Relaxed point defects in NaTaO3 (Pnma)

Each is one defect in a periodic cell, named by the atoms that it adds and removes. Nearby atoms may have rearranged, and its site needn't be the most stable one. Unless it was free, the lattice is the bulk crystal's, which may come from another functional.

Ta in place of one O atom (Na16O47Ta17, charge +1), loosely relaxed in r2SCAN:
80
Lattice="0 0 10.9095 -5.5218 -7.7705 5.4547 5.5218 -7.7705 5.4547" pbc="T T T"
Na 0.068 -1.998 2.745
O 1.15 -3.68 3.864
O -1.639 -3.653 4.371
O -0.111 -5.863 5.067
Ta -5.454 -7.737 5.435
Na 2.871 -5.851 5.446
Na -2.6 -5.843 5.404
Ta -0.021 -3.893 5.448
Ta 0.013 -7.753 5.457
O 0.119 -1.939 5.793
O -3.944 -7.397 6.594
O 1.573 -7.449 6.616
O 1.604 -4.209 6.568
O 4.319 -7.661 7.044
O -1.177 -7.616 7.014
O -1.085 -4.082 7.09
O -2.852 -9.723 7.771
Na -0.005 -9.769 8.126
O 2.603 -9.7 8.061
Ta -2.82 -4.051 8.073
Ta -2.755 -7.831 8.2
Ta 2.736 -7.739 8.241
Na 0.126 -5.861 8.159
Ta 2.719 -3.901 8.154
Na -0.161 -1.969 8.181
O -2.798 -5.882 8.627
O 2.735 -5.817 8.58
O 1.11 -11.531 9.338
O -4.395 -8.036 9.284
O 1.071 -7.881 9.303
O 1.064 -3.697 9.265
O -1.644 -11.348 9.751
O -1.63 -8.128 9.761
O 3.882 -8.013 9.817
O -1.765 -3.389 9.927
O -0.254 -13.614 10.552
O -0.271 -5.817 10.592
Ta -0.07 -11.665 10.875
Na -2.941 -9.76 10.897
Na 2.605 -9.735 10.873
Ta -5.49 -7.802 10.886
Ta -0.015 -7.786 10.911
Na 2.914 -5.857 10.922
Na -2.665 -5.824 10.941
Ta -0.002 -3.912 10.866
O 0.134 -9.724 11.226
O 0.256 -1.916 11.207
O 1.521 -12.065 12.036
O -3.934 -7.465 12.033
O 1.586 -7.489 12.036
O 1.553 -4.222 12.025
O -1.197 -11.868 12.496
O -1.175 -7.58 12.5
O 4.374 -7.479 12.474
O -1.162 -3.91 12.531
O -2.813 -9.715 13.269
O 2.793 -9.738 13.283
Na 0.044 -13.701 13.51
Na -0.418 -9.723 13.501
Ta -2.762 -7.782 13.636
Ta 2.816 -7.746 13.594
Na 0.094 -5.783 13.579
Ta 2.762 -3.896 13.599
O -2.739 -5.84 13.98
O 2.719 -5.841 13.992
O 1.119 -8.125 14.712
O -4.418 -7.926 14.718
O -1.632 -11.356 15.184
O -1.619 -8.099 15.223
O 3.865 -8.126 15.24
Ta 1.92 -10.069 15.252
O -0.047 -13.608 15.86
Ta -0.014 -11.744 16.253
Na -2.892 -9.755 16.338
O 0.331 -9.744 16.627
Na 3.666 -9.623 17.133
O 1.582 -11.955 17.532
O -1.166 -11.769 17.944
Na 0.139 -13.562 19.054
Ta 2.727 -11.682 19.101

Ta in place of one O atom (Na16O47Ta17, charge +3), loosely relaxed in r2SCAN:
80
Lattice="0 0 10.9095 -5.5218 -7.7705 5.4547 5.5218 -7.7705 5.4547" pbc="T T T"
Na -0.169 -1.949 2.778
O 1.192 -3.735 3.91
O -1.574 -3.571 4.297
Na -3.646 -5.83 4.62
O -0.41 -5.829 5.289
Na 2.872 -5.83 5.484
Ta -0.033 -3.863 5.453
O 0.124 -1.954 5.787
O 1.61 -7.463 6.599
O -3.757 -7.191 6.552
O 1.613 -4.194 6.6
Ta -2.263 -5.827 6.785
O 4.428 -7.605 7.089
O -1.083 -7.534 7.168
O -1.083 -4.117 7.171
O -2.719 -9.739 7.718
O 2.736 -9.694 7.837
Na -0.01 -9.761 8.189
Ta 2.758 -7.762 8.17
Ta 2.759 -3.895 8.172
Na 0.011 -1.894 8.178
Na 0.386 -5.824 8.312
Ta -2.763 -7.941 8.367
O 2.797 -5.827 8.532
O 1.205 -11.589 9.327
O 1.163 -7.954 9.329
O -4.403 -7.906 9.304
O 1.168 -3.69 9.335
O -1.568 -11.27 9.788
O 3.92 -8.061 9.784
O -1.633 -8.025 9.881
O -1.631 -3.609 9.883
O -0.247 -13.597 10.601
O -0.116 -5.823 10.641
Na 2.647 -9.735 10.836
Ta -0.062 -11.629 10.914
Ta 5.465 -7.764 10.945
Na 2.902 -5.825 10.873
Na -2.954 -9.765 10.983
Ta 0.075 -7.77 10.96
Ta 0.075 -3.889 10.961
Na -2.573 -5.835 11.053
O 0.281 -9.737 11.246
O 0.29 -1.914 11.268
O 1.769 -12.206 11.997
O -3.894 -7.548 12.011
O 1.652 -7.42 12.071
O 1.656 -4.23 12.074
O -1.088 -11.809 12.549
O -1.061 -7.687 12.538
O -1.06 -3.965 12.539
O 4.409 -7.596 12.565
O 2.758 -9.687 13.157
O -2.789 -9.731 13.292
Ta -2.739 -7.804 13.57
Ta 2.756 -7.745 13.635
Ta 2.762 -3.914 13.641
Na 0.021 -13.6 13.667
Na -0.164 -9.709 13.689
O -2.588 -5.829 13.715
Na -0.05 -5.828 13.69
Ta 2.761 -11.479 13.825
O 2.877 -5.829 14.035
O 1.121 -11.534 14.759
O 1.191 -7.924 14.819
O -4.314 -7.841 14.79
O -1.602 -11.368 15.244
O 3.956 -8.153 15.24
O -1.574 -8.087 15.208
O -0.171 -13.601 16.1
Na -2.871 -9.703 16.299
Ta -0.055 -11.668 16.402
Na 2.562 -9.667 16.436
Ta -0.033 -7.797 16.365
Ta 5.456 -7.811 16.365
O 0.12 -9.705 16.702
O 1.637 -11.879 17.456
O -1.108 -11.844 18.02
Na -0.038 -13.605 19.032
Ta 2.779 -11.624 19.022

Ta in place of one O atom (Na16O47Ta17, charge +5), loosely relaxed in r2SCAN:
80
Lattice="0 0 10.9095 -5.5218 -7.7705 5.4547 5.5218 -7.7705 5.4547" pbc="T T T"
Ta -2.719 -3.857 2.709
Na -0.175 -1.934 2.735
O 1.154 -3.735 3.851
O -1.598 -3.675 4.353
Na -3.769 -5.843 4.583
O -0.372 -5.823 5.364
Ta 0.085 -3.81 5.421
Na 2.864 -5.831 5.538
O 0.09 -1.95 5.808
O 1.622 -7.517 6.595
O -3.641 -7.151 6.628
Ta -2.161 -5.789 6.552
O 1.63 -4.153 6.589
O 4.441 -7.662 7.1
O -1.139 -7.404 7.166
O -1.125 -4.184 7.151
O -2.732 -9.75 7.733
O 2.71 -9.705 7.932
Na 0.071 -9.749 8.217
Ta 2.789 -7.764 8.21
Na 0.083 -1.916 8.193
Ta -2.779 -7.997 8.322
Na 0.365 -5.822 8.321
O 2.813 -5.829 8.486
O -4.388 -7.911 9.286
O 1.166 -7.902 9.337
O 1.166 -3.747 9.336
O 1.172 -11.614 9.35
O -1.622 -11.265 9.797
O -1.627 -8.028 9.818
O 3.931 -8.046 9.801
O -1.624 -3.59 9.833
O -0.295 -13.61 10.657
O -0.174 -5.821 10.67
Na 2.647 -9.743 10.816
Na 2.903 -5.828 10.832
Ta -0.124 -11.608 10.874
Ta 0.053 -7.758 10.94
Ta 5.495 -7.743 10.953
Ta 0.073 -3.887 10.956
Na -2.881 -9.692 11.052
Na -2.597 -5.828 11.09
O 0.267 -9.735 11.211
O 0.298 -1.917 11.248
O 1.87 -12.226 12.023
O -3.906 -7.581 12.032
O 1.631 -7.406 12.07
O 1.649 -4.247 12.072
O -1.091 -7.728 12.528
O -1.089 -3.932 12.53
O -1.072 -11.774 12.561
O 4.392 -7.559 12.558
O 2.732 -9.681 13.164
O -2.809 -9.729 13.368
Na 0.057 -13.603 13.604
Na -0.163 -9.716 13.632
Ta -2.718 -7.805 13.617
Ta 2.751 -7.717 13.595
Ta 2.77 -3.965 13.614
Ta -2.729 -11.66 13.663
O -2.628 -5.835 13.712
Na -0.076 -5.831 13.67
Ta 2.752 -11.434 13.803
O 2.862 -5.837 14.086
O 1.131 -11.526 14.741
O 1.145 -7.906 14.775
O -4.349 -7.837 14.818
O 3.886 -8.194 15.248
O -1.596 -11.39 15.26
O -1.599 -8 15.261
O -0.121 -13.599 16.092
Na -2.866 -9.698 16.273
Ta 0.067 -7.831 16.339
Ta 5.371 -7.832 16.313
Ta -0.025 -11.675 16.413
Na 2.616 -9.731 16.527
O 0.07 -9.7 16.735
O 1.625 -11.844 17.475
O -1.123 -11.884 18.011
Na 0.018 -13.606 18.983

Ta in place of one O atom (Na16O47Ta17, charge +2, atomic moments summing to 0.7 μB), loosely relaxed in r2SCAN:
80
Lattice="0 0 10.9095 -5.5218 -7.7705 5.4547 5.5218 -7.7705 5.4547" pbc="T T T"
Na 0.053 -1.976 2.745
O 1.136 -3.675 3.852
O -1.646 -3.659 4.385
O -0.107 -5.857 5.08
Ta -5.467 -7.735 5.431
Na -2.611 -5.875 5.401
Ta -0.014 -3.895 5.435
Ta 0.011 -7.753 5.464
Na 2.867 -5.882 5.457
O 0.123 -1.945 5.79
O 1.569 -7.462 6.62
O -3.957 -7.41 6.593
O 1.61 -4.205 6.567
O 4.317 -7.673 7.04
O -1.186 -7.617 7.006
O -1.065 -4.074 7.105
O -2.859 -9.729 7.765
Ta -2.783 -4.057 8.036
Na 0.007 -9.739 8.126
O 2.609 -9.706 8.069
Ta 2.718 -3.902 8.135
Ta 2.729 -11.685 8.203
Ta -2.76 -7.833 8.196
Ta 2.742 -7.744 8.244
Na 0.134 -5.875 8.156
Na -0.142 -1.963 8.189
O -2.792 -5.875 8.605
O 2.754 -5.814 8.567
O 1.103 -11.545 9.337
O -4.391 -8.026 9.287
O 1.081 -7.872 9.308
O 1.085 -3.704 9.278
O -1.625 -8.12 9.746
O -1.659 -11.339 9.764
O 3.89 -8.008 9.816
O -1.809 -3.416 9.888
O -0.256 -13.609 10.563
O -0.275 -5.804 10.576
Ta -0.089 -11.653 10.867
Na -2.934 -9.728 10.905
Na 2.596 -9.714 10.855
Ta -5.485 -7.811 10.889
Ta -0.021 -7.776 10.906
Na 2.902 -5.879 10.908
Na -2.671 -5.827 10.934
Ta 0.017 -3.914 10.886
O 0.132 -9.718 11.214
O 0.242 -1.932 11.196
O -3.933 -7.474 12.036
O 1.578 -7.477 12.039
O 1.562 -4.238 12.02
O 1.531 -12.041 12.053
O -1.187 -11.857 12.497
O -1.183 -7.577 12.488
O 4.379 -7.478 12.477
O -1.168 -3.918 12.527
O -2.804 -9.719 13.281
O 2.779 -9.726 13.27
Na 0.038 -13.705 13.529
Na -0.416 -9.697 13.482
Ta -2.765 -7.78 13.637
Ta 2.82 -7.733 13.577
Na 0.077 -5.809 13.596
Ta 2.743 -3.889 13.622
O -2.739 -5.839 13.982
O 2.726 -5.834 14
O 1.131 -8.13 14.713
O -4.416 -7.926 14.724
O -1.575 -11.358 15.184
Ta 1.918 -10.047 15.236
O -1.608 -8.09 15.212
O 3.856 -8.147 15.238
O -0.05 -13.607 15.895
Ta -0.054 -11.761 16.318
Na -2.891 -9.744 16.324
O 0.315 -9.742 16.606
Na 3.654 -9.638 17.127
O 1.586 -11.953 17.524
O -1.149 -11.759 17.981
Na 0.151 -13.585 19.078

Ta in place of one O atom (Na16O47Ta17, charge +4, atomic moments summing to 0.8 μB), loosely relaxed in r2SCAN:
80
Lattice="0 0 10.9095 -5.5218 -7.7705 5.4547 5.5218 -7.7705 5.4547" pbc="T T T"
Na -0.188 -1.952 2.764
O 1.185 -3.759 3.894
O -1.569 -3.592 4.307
Na -3.698 -5.832 4.6
O -0.425 -5.827 5.335
Ta 0.009 -3.842 5.438
Na 2.873 -5.832 5.503
O 0.121 -1.958 5.797
O 1.613 -7.474 6.601
O -3.717 -7.191 6.577
O 1.618 -4.185 6.6
Ta -2.234 -5.816 6.68
O 4.437 -7.622 7.094
O -1.113 -7.492 7.156
O -1.108 -4.148 7.158
O -2.732 -9.748 7.73
O 2.731 -9.696 7.864
Na 0.021 -9.76 8.202
Ta 2.767 -7.762 8.182
Na 0.041 -1.899 8.187
Na 0.376 -5.824 8.31
Ta -2.771 -7.977 8.356
O 2.806 -5.827 8.518
O 1.201 -11.591 9.342
O -4.399 -7.907 9.296
O 1.168 -7.937 9.333
O 1.172 -3.707 9.337
O -1.586 -11.266 9.791
O 3.928 -8.058 9.791
O -1.628 -8.031 9.854
O -1.625 -3.595 9.863
O -0.263 -13.6 10.621
O -0.131 -5.822 10.647
Na 2.639 -9.739 10.825
Ta -0.086 -11.62 10.898
Ta 5.473 -7.76 10.949
Na 2.893 -5.825 10.853
Na -2.933 -9.737 11.009
Ta 0.071 -7.766 10.955
Ta 0.077 -3.888 10.961
Na -2.582 -5.831 11.072
O 0.275 -9.736 11.237
O 0.294 -1.914 11.263
O 1.807 -12.211 12.011
O -3.898 -7.557 12.019
O 1.647 -7.414 12.074
O 1.655 -4.238 12.076
O -1.073 -7.697 12.529
O -1.072 -3.957 12.53
O -1.079 -11.799 12.553
O 4.407 -7.591 12.564
O 2.744 -9.68 13.166
O -2.79 -9.73 13.314
Ta -2.753 -11.663 13.636
Ta -2.733 -7.804 13.584
Ta 2.758 -7.729 13.623
Ta -2.736 -3.853 13.582
Ta 2.768 -3.936 13.63
Na 0.025 -13.597 13.656
Na -0.177 -9.713 13.667
O -2.595 -5.829 13.719
Na -0.076 -5.829 13.681
Ta 2.758 -11.445 13.824
O 2.893 -5.833 14.049
O 1.126 -11.534 14.755
O 1.181 -7.901 14.806
O -4.319 -7.841 14.804
O -1.594 -11.371 15.249
O 3.937 -8.167 15.242
O -1.568 -8.066 15.215
O -0.157 -13.601 16.104
Na -2.871 -9.697 16.279
Ta 5.429 -7.818 16.349
Ta -0.048 -11.669 16.407
Ta 0.005 -7.814 16.353
Na 2.578 -9.681 16.468
O 0.111 -9.699 16.717
O 1.634 -11.866 17.463
O -1.11 -11.853 18.02
Na -0.031 -13.609 19.024

Ta in place of one Na atom (Na15O48Ta17, charge +4), relaxed in r2SCAN:
80
Lattice="0 0 10.9095 -5.5218 -7.7705 5.4547 5.5218 -7.7705 5.4547" pbc="T T T"
Na -0.163 -1.962 2.773
O 1.187 -3.612 3.857
O -1.561 -3.649 4.284
O -0.003 -5.83 5.08
Na -2.578 -5.828 5.435
Ta 0.04 -3.904 5.415
Ta -0.024 -0.057 5.429
Na 2.853 -5.824 5.472
O 0.088 -1.928 5.785
O 1.633 -7.553 6.595
O 1.64 -4.11 6.586
O -4.072 -7.177 6.761
O -1.208 -7.465 6.998
O -1.203 -4.205 7.007
O 4.552 -7.175 7.307
O -2.682 -9.707 7.755
O 2.872 -9.7 7.804
Na -0.041 -9.738 8.163
Ta -2.683 -7.844 8.192
Ta 2.727 -7.754 8.241
Na 0.157 -5.834 8.158
Ta 2.719 -3.895 8.244
Ta -2.673 -3.815 8.19
Na -0.045 -1.891 8.173
O -3.077 -5.828 8.632
O 2.533 -5.827 8.598
O -4.44 -7.959 9.216
O 1.15 -8.084 9.338
O 1.139 -3.564 9.332
O 1.215 -11.39 9.434
O -1.613 -11.371 9.787
O 3.866 -8.077 9.81
O -1.619 -8.023 9.759
O -1.635 -3.625 9.771
O -0.195 -13.596 10.481
O -0.058 -5.824 10.544
Na 2.613 -9.726 10.833
Ta -0.019 -11.656 10.857
Na -2.89 -9.733 10.936
Ta 0.018 -7.763 10.931
Na 2.869 -5.827 10.934
Ta 0.018 -3.876 10.939
Na -2.599 -5.827 10.962
O 0.036 -9.752 11.333
O 0.036 -1.899 11.346
O -3.991 -7.483 12.068
O 1.578 -7.516 12.068
O 1.586 -4.142 12.056
O 1.459 -12.233 12.193
O 4.341 -7.409 12.436
O -1.188 -7.481 12.465
O -1.182 -4.171 12.471
O -0.968 -12.235 12.753
O 2.832 -9.725 13.211
O -2.651 -9.727 13.266
Ta 0.425 -13.58 13.516
Ta -2.729 -7.76 13.61
Ta 2.771 -7.737 13.619
Na 0.115 -5.828 13.611
Ta -2.73 -3.889 13.609
Ta 2.77 -3.914 13.62
Na -0.152 -9.687 13.676
O -2.849 -5.827 13.983
O 2.673 -5.828 14.01
O 1.05 -11.515 14.636
O 1.199 -8.046 14.774
O -4.293 -8.03 14.91
O 3.923 -8.058 15.237
O -1.544 -8.02 15.179
O -1.667 -11.374 15.271
O -0.098 -13.609 15.464
Ta -0.024 -11.607 16.341
Na -2.902 -9.704 16.283
Ta 5.502 -7.756 16.318
Ta 0.039 -7.748 16.322
Na 2.631 -9.687 16.385
O 0.094 -9.74 16.676
O 1.543 -11.95 17.505
O -1.178 -12.02 17.891
Na 0.187 -13.596 19.052

One Na vacancy (Na39O120Ta40, charge -1), loosely relaxed in r2SCAN:
199
Lattice="5.5218 7.7705 -10.9095 5.5218 -7.7705 -10.9095 -11.0435 7.7705 -5.4547" pbc="T T T"
O 2.85 5.826 -24.929
Na -0.152 5.826 -24.523
O 1.166 4.163 -23.399
O 1.199 7.434 -23.374
O 3.928 4.164 -22.963
O -1.59 7.483 -22.969
O 5.441 1.942 -22.21
Na 2.604 5.828 -21.853
Na 8.443 1.941 -21.788
Ta -0.007 3.894 -21.814
Ta 5.524 3.884 -21.816
Ta 0.006 7.786 -21.845
Na -2.607 9.713 -21.794
O 0.071 5.826 -21.427
O 7.107 0.288 -20.664
O 1.592 3.6 -20.669
O 7.109 3.596 -20.667
O 1.594 8.045 -20.67
O 9.84 0.235 -20.277
O -1.174 3.598 -20.238
O 4.352 3.598 -20.24
O -1.167 8.036 -20.243
O -2.687 5.825 -19.48
O 2.847 5.825 -19.482
Ta 8.301 0.014 -19.094
Na 0.144 1.94 -19.115
Na 5.674 1.94 -19.125
Ta -2.774 3.884 -19.084
Ta 2.756 3.885 -19.09
Na -0.157 5.83 -19.064
Ta -2.751 7.768 -19.097
Ta 2.758 7.769 -19.099
Na 0.15 9.711 -19.14
Ta -2.75 11.657 -19.097
O -2.847 1.942 -18.697
O 2.68 1.942 -18.7
O 8.165 1.942 -18.698
O -2.834 9.712 -18.706
O -4.362 4.165 -17.95
O 1.168 -0.287 -17.941
O 6.693 -0.291 -17.941
O 1.166 4.169 -17.943
O 6.691 4.174 -17.943
O -4.351 7.492 -17.945
O 1.171 7.485 -17.944
O -4.352 11.932 -17.947
O 3.931 -0.285 -17.513
O -1.594 4.169 -17.513
O 3.929 4.167 -17.511
O -1.592 7.483 -17.512
O -0.085 1.942 -16.75
O 5.441 1.942 -16.756
O -0.08 9.712 -16.762
Na 2.611 -1.945 -16.394
Na 8.136 -1.943 -16.392
Ta -0.01 -0.001 -16.353
Ta 5.53 -0.003 -16.372
Ta -0.01 3.885 -16.354
Ta 5.531 3.887 -16.373
Na -2.915 5.822 -16.386
Na 2.611 5.826 -16.394
Ta -5.517 7.762 -16.366
Ta 0.002 7.771 -16.362
Ta -5.517 11.66 -16.366
Ta -5.515 0.014 -16.335
Na -2.609 1.944 -16.328
Na 2.918 1.943 -16.336
Ta -5.515 3.868 -16.335
Na -2.614 9.713 -16.335
O 5.604 -1.945 -15.973
O -5.436 5.828 -15.983
O 0.086 5.829 -15.977
O 5.604 5.829 -15.972
O -5.436 13.597 -15.983
O 7.115 -4.174 -15.22
O -3.892 0.241 -15.248
O 1.595 0.285 -15.219
O 7.116 0.285 -15.215
O -3.891 3.643 -15.249
O 1.597 3.6 -15.221
O 7.118 3.599 -15.217
O -3.929 8.054 -15.216
O 1.592 8.056 -15.216
O -3.927 11.371 -15.218
O -1.166 0.272 -14.785
O 4.355 0.283 -14.787
O -1.166 3.612 -14.784
O 4.357 3.601 -14.785
O -1.168 8.057 -14.787
O -1.166 11.368 -14.785
O 2.844 -1.944 -14.03
O -2.672 5.828 -14.02
O 2.844 5.828 -14.03
Na 0.133 1.941 -13.665
Na 5.674 1.942 -13.661
Na -5.374 9.711 -13.656
Na 0.147 9.711 -13.664
Ta 2.769 -3.886 -13.628
Na -0.158 -1.935 -13.609
Na 5.377 -1.947 -13.607
Ta -2.791 0.017 -13.637
Ta 2.764 -0.002 -13.64
Ta -2.791 3.865 -13.636
Ta 2.764 3.885 -13.64
Na -5.672 5.828 -13.614
Na -0.158 5.819 -13.608
Na 5.377 5.832 -13.607
Ta -2.762 7.758 -13.635
Ta 2.769 7.769 -13.629
Ta -2.762 11.664 -13.634
O 2.68 1.942 -13.251
O -2.84 9.712 -13.253
O -2.784 1.941 -13.247
O 1.168 -3.6 -12.489
O 1.174 -0.287 -12.489
O -4.326 4.219 -12.466
O 1.173 4.169 -12.49
O -4.354 7.49 -12.487
O 1.171 7.483 -12.487
O 3.943 -3.606 -12.071
O -1.583 -0.288 -12.067
O 3.932 -0.285 -12.062
O -7.115 4.17 -12.056
O -1.585 4.17 -12.065
O 3.93 4.167 -12.06
O -7.116 7.489 -12.06
O -1.592 7.489 -12.055
O 3.945 7.489 -12.074
O -7.118 11.935 -12.058
O 5.447 -5.829 -11.302
O -0.079 1.941 -11.298
O 5.44 1.941 -11.297
O -5.606 9.712 -11.291
O -5.597 1.942 -11.236
Na 2.625 -1.955 -10.933
Ta -0.008 -0.004 -10.922
Na -2.613 1.941 -10.883
Na 2.915 1.942 -10.884
Ta -5.516 3.87 -10.936
Ta -0.007 3.886 -10.922
Na -2.916 5.82 -10.944
Na 2.625 5.836 -10.933
Ta -5.529 7.761 -10.905
Ta 0.002 7.769 -10.907
Na -8.131 9.713 -10.886
Na -2.617 9.713 -10.887
O 0.084 -1.945 -10.521
O -5.451 5.828 -10.517
O 0.084 5.827 -10.521
O 1.593 0.282 -9.765
O -3.925 3.609 -9.763
O 1.596 3.602 -9.768
O -3.932 8.055 -9.757
O 4.322 -4.119 -9.364
O -1.167 0.283 -9.334
O 4.353 0.281 -9.333
O -6.687 3.618 -9.332
O -1.165 3.601 -9.332
O 4.355 3.604 -9.331
O -6.698 8.056 -9.33
O -1.172 8.055 -9.333
O 2.829 -1.944 -8.559
O -8.209 5.829 -8.57
O -2.675 5.828 -8.572
O 2.83 5.827 -8.56
Ta 2.78 -3.901 -8.185
Na -0.145 -1.945 -8.161
Ta 2.758 -0.006 -8.188
Na 0.159 1.941 -8.222
Ta -2.764 3.885 -8.191
Ta 2.758 3.889 -8.188
Na -5.68 5.826 -8.154
Na -0.145 5.829 -8.161
Ta -8.297 7.77 -8.173
Ta -2.766 7.768 -8.181
O -2.84 1.942 -7.796
O 2.677 1.942 -7.799
O 1.165 -0.28 -7.036
O -4.352 4.168 -7.036
O 1.163 4.164 -7.038
O -9.882 7.488 -7.039
O -1.592 -0.288 -6.607
O -7.116 4.17 -6.6
O -1.594 4.17 -6.605
O -7.113 7.484 -6.606
O -0.085 1.942 -5.851
Na 2.614 -1.943 -5.483
Ta 0 0 -5.458
Ta -5.52 3.883 -5.453
Ta -0.001 3.884 -5.458
Na -8.437 5.83 -5.476
Na -2.611 1.943 -5.429
O -5.435 5.825 -5.068
O 1.591 0.288 -4.309
O -3.928 3.599 -4.308
O -1.174 0.29 -3.884
O -1.172 3.594 -3.882
Na 0.146 1.942 -2.749
O -2.846 1.942 -2.336
